Relaxed point defects in Y2ScN3 (P-3m1)

Each is one defect in a periodic cell, named by the atoms that it adds and removes. Nearby atoms may have rearranged, and its site needn't be the most stable one. Unless it was free, the lattice is the bulk crystal's, which may come from another functional.

Sn in place of one Y atom (N27Sc9SnY17, charge +1), loosely relaxed in r2SCAN:
54
Lattice="5.0595 -2.9211 -8.2559 0 5.8422 -8.2559 5.0595 2.9211 8.2559" pbc="T T T"
N 5.057 2.972 -12.429
Y 5.058 0.978 -10.956
Y 3.367 3.889 -10.953
Y 6.748 3.895 -10.959
N 5.059 -0.969 -9.555
N 3.388 1.953 -9.532
N 6.73 1.953 -9.533
N 1.697 4.884 -9.533
N 5.057 4.872 -9.518
N 8.42 4.879 -9.533
Sc 6.737 0.001 -8.25
Sc 1.688 2.92 -8.256
Sc 5.056 2.938 -8.271
Sc 3.381 5.837 -8.265
Sc 6.731 5.835 -8.266
Sc 5.058 -2.915 -8.248
Sc 3.383 -0.008 -8.245
N 3.377 3.893 -6.982
N 6.741 3.896 -6.983
N 5.063 0.902 -6.945
Y 3.378 1.943 -5.564
Y 6.744 1.942 -5.568
Y 1.685 4.876 -5.569
Y 5.059 4.87 -5.562
Y 8.435 4.873 -5.57
Sn 5.06 -0.971 -5.537
N 3.422 -0.029 -4.17
N 6.703 -0.022 -4.169
N 1.69 2.926 -4.135
N 5.062 2.911 -4.126
N 8.431 2.923 -4.135
N 3.361 5.846 -4.123
N 6.757 5.844 -4.127
Y 1.684 0.975 -2.701
Y 5.062 0.982 -2.7
Y 8.433 0.974 -2.7
Y 3.376 3.893 -2.695
Y 6.749 3.893 -2.692
Y 5.063 6.818 -2.7
N 3.366 1.929 -1.276
N 6.752 1.929 -1.275
N 5.058 4.872 -1.277
Sc 5.059 2.925 -0.003
Sc 3.373 5.842 0.002
N 1.622 1.013 1.312
N 5.06 0.974 1.273
N 8.495 1.01 1.312
N 3.369 3.887 1.271
N 6.757 3.89 1.27
N 5.064 6.83 1.267
Y 3.365 1.945 2.691
Y 6.751 1.946 2.693
Y 5.058 4.873 2.694
N 5.059 2.921 4.119

Sn in place of one Y atom (N27Sc9SnY17, charge -1), loosely relaxed in r2SCAN:
54
Lattice="5.0595 -2.9211 -8.2559 0 5.8422 -8.2559 5.0595 2.9211 8.2559" pbc="T T T"
N 5.092 2.844 -12.308
Y 3.388 3.894 -10.963
Y 6.757 3.889 -10.954
Y 5.072 0.963 -10.949
N 3.359 1.948 -9.556
N 1.688 4.854 -9.553
N 5.067 4.868 -9.561
N 5.068 -0.977 -9.52
N 6.778 1.94 -9.541
N 8.458 4.84 -9.546
Sc 3.384 -0.007 -8.258
Sc 1.703 2.919 -8.274
Sc 5.054 2.922 -8.27
Sc 0.008 5.839 -8.253
Sc 3.384 5.83 -8.275
N 5.035 1.077 -7.093
N 3.382 3.888 -6.987
N 6.769 3.883 -6.982
Y 3.392 1.925 -5.573
Y 6.735 1.926 -5.574
Y 1.687 4.881 -5.572
Y 5.074 4.863 -5.576
Y 8.454 4.886 -5.582
Sn 5.078 -0.982 -5.508
N 3.387 5.831 -4.151
N 6.772 5.842 -4.153
N 3.314 0.039 -4.066
N 1.694 2.914 -4.14
N 5.07 2.909 -4.15
N 8.435 2.921 -4.149
N 6.829 0.016 -4.039
Y 1.686 0.979 -2.694
Y 5.067 0.965 -2.709
Y 8.451 0.974 -2.691
Y 3.377 3.889 -2.703
Y 6.762 3.887 -2.708
Y 5.068 6.814 -2.708
N 3.385 1.956 -1.289
N 6.733 1.964 -1.295
N 5.073 4.861 -1.286
Sc 6.745 0.003 -0.012
Sc 1.696 2.914 0.005
Sc 5.07 2.909 -0.012
Sc 3.372 5.843 -0.023
N 1.796 0.903 1.191
N 8.344 0.938 1.157
N 5.073 0.97 1.268
N 3.362 3.882 1.282
N 6.753 3.894 1.271
N 5.069 6.822 1.276
Y 3.364 1.935 2.687
Y 6.777 1.944 2.678
Y 5.067 4.866 2.69
N 5.071 2.918 4.114

Sn in place of one Y atom (N27Sc9SnY17, charge +1), relaxed in HSE06:
54
Lattice="5.0595 -2.9211 -8.2559 0 5.8422 -8.2559 5.0595 2.9211 8.2559" pbc="T T T"
N 5.059 2.973 -12.428
Y 5.062 0.97 -10.955
Y 3.368 3.893 -10.965
Y 6.749 3.894 -10.966
N 5.059 -0.971 -9.556
N 3.389 1.955 -9.539
N 6.73 1.952 -9.535
N 1.698 4.883 -9.537
N 5.058 4.871 -9.53
N 8.42 4.881 -9.535
Sc 1.688 2.92 -8.255
Sc 5.057 2.944 -8.275
Sc 8.431 2.922 -8.255
Sc 3.389 5.834 -8.273
Sc 6.726 5.834 -8.275
Sc 5.059 -2.914 -8.245
Sc 3.384 -0.007 -8.244
Sc 6.736 -0.003 -8.246
N 3.377 3.895 -6.978
N 6.742 3.898 -6.977
N 5.062 0.897 -6.937
Y 3.377 1.939 -5.56
Y 6.742 1.939 -5.562
Y 1.683 4.877 -5.561
Y 5.059 4.872 -5.557
Y 8.437 4.879 -5.56
Sn 5.06 -0.974 -5.528
N 3.423 -0.029 -4.175
N 6.703 -0.024 -4.172
N 1.688 2.922 -4.134
N 5.059 2.913 -4.13
N 8.433 2.922 -4.133
N 3.363 5.848 -4.124
N 6.754 5.848 -4.127
Y 1.683 0.977 -2.698
Y 5.06 0.981 -2.711
Y 8.437 0.974 -2.699
Y 3.374 3.893 -2.702
Y 6.746 3.895 -2.701
Y 5.06 6.818 -2.702
N 3.367 1.931 -1.281
N 6.75 1.931 -1.283
N 5.058 4.871 -1.28
Sc 5.059 2.923 -0.002
N 1.619 1.013 1.321
N 5.061 0.972 1.277
N 8.499 1.012 1.318
N 3.367 3.888 1.275
N 6.757 3.889 1.273
N 5.062 6.828 1.274
Y 3.364 1.946 2.694
Y 6.756 1.947 2.696
Y 5.059 4.871 2.697
N 5.061 2.921 4.121

Sn in place of one Y atom (N27Sc9SnY17, atomic moments summing to 0.9 μB), loosely relaxed in HSE06:
54
Lattice="5.0595 -2.9211 -8.2559 0 5.8422 -8.2559 5.0595 2.9211 8.2559" pbc="T T T"
N 5.082 2.904 -12.376
Y 5.072 0.967 -10.957
Y 3.381 3.89 -10.97
Y 6.757 3.89 -10.965
N 5.066 -0.978 -9.551
N 3.381 1.947 -9.553
N 1.699 4.865 -9.551
N 6.759 1.944 -9.544
N 5.066 4.866 -9.55
N 8.444 4.858 -9.546
Sc 3.388 -0.009 -8.251
Sc 1.695 2.915 -8.267
Sc 5.061 2.922 -8.275
Sc 3.388 5.831 -8.274
N 5.056 0.991 -7.016
N 3.383 3.89 -6.99
N 6.761 3.888 -6.982
Y 3.391 1.934 -5.569
Y 6.746 1.933 -5.57
Y 1.693 4.876 -5.569
Y 5.068 4.863 -5.573
Y 8.448 4.876 -5.571
Sn 5.07 -0.979 -5.514
N 3.371 0.005 -4.128
N 6.77 -0.006 -4.115
N 1.696 2.914 -4.139
N 5.071 2.91 -4.141
N 8.439 2.918 -4.141
N 3.382 5.838 -4.139
N 6.764 5.841 -4.144
Y 1.691 0.974 -2.701
Y 5.069 0.969 -2.714
Y 8.445 0.968 -2.703
Y 3.38 3.889 -2.71
Y 6.759 3.89 -2.707
Y 5.069 6.814 -2.709
N 3.381 1.943 -1.292
N 6.749 1.945 -1.295
N 5.068 4.864 -1.288
Sc 0.009 0.001 0.004
Sc 6.745 -0.002 -0.018
Sc 1.692 2.912 0.002
Sc 5.07 2.915 -0.01
Sc 3.373 5.843 -0.013
N 8.42 0.966 1.233
N 1.715 0.955 1.252
N 5.072 0.969 1.27
N 3.372 3.882 1.273
N 6.757 3.89 1.27
N 5.071 6.82 1.272
Y 3.37 1.938 2.687
Y 6.769 1.942 2.686
Y 5.066 4.865 2.695
N 5.07 2.916 4.116

Sn in place of one Y atom (N27Sc9SnY17, charge -1), relaxed in HSE06:
54
Lattice="5.0595 -2.9211 -8.2559 0 5.8422 -8.2559 5.0595 2.9211 8.2559" pbc="T T T"
N 5.093 2.844 -12.304
Y 5.071 0.964 -10.955
Y 3.385 3.894 -10.971
Y 6.761 3.888 -10.955
N 3.358 1.952 -9.562
N 1.69 4.852 -9.557
N 5.068 4.866 -9.566
N 5.068 -0.979 -9.522
N 6.781 1.939 -9.547
N 8.459 4.84 -9.549
Sc 3.387 -0.006 -8.26
Sc 1.701 2.919 -8.274
Sc 5.057 2.918 -8.267
Sc 0.009 5.842 -8.254
Sc 3.383 5.832 -8.272
N 5.04 1.082 -7.089
N 3.383 3.889 -6.989
N 6.765 3.885 -6.979
Y 3.388 1.933 -5.572
Y 6.742 1.93 -5.57
Y 1.695 4.875 -5.568
Y 5.071 4.864 -5.573
Y 8.448 4.879 -5.571
Sn 5.076 -0.982 -5.501
N 5.07 2.908 -4.154
N 3.388 5.835 -4.151
N 6.768 5.844 -4.155
N 3.313 0.04 -4.068
N 1.694 2.914 -4.137
N 8.438 2.917 -4.143
N 6.827 0.015 -4.038
Y 1.689 0.976 -2.699
Y 5.068 0.967 -2.713
Y 8.446 0.971 -2.697
Y 3.378 3.887 -2.71
Y 6.761 3.888 -2.712
Y 5.07 6.816 -2.71
N 3.386 1.956 -1.296
N 6.734 1.964 -1.302
N 5.069 4.864 -1.289
Sc 6.747 0.003 -0.01
Sc 1.694 2.912 0.004
Sc 5.071 2.909 -0.017
Sc 3.369 5.845 -0.019
N 1.8 0.901 1.193
N 8.338 0.932 1.161
N 5.072 0.971 1.269
N 3.365 3.881 1.284
N 6.754 3.891 1.277
N 5.068 6.825 1.283
Y 3.37 1.937 2.688
Y 6.768 1.944 2.683
Y 5.068 4.864 2.698
N 5.069 2.917 4.119
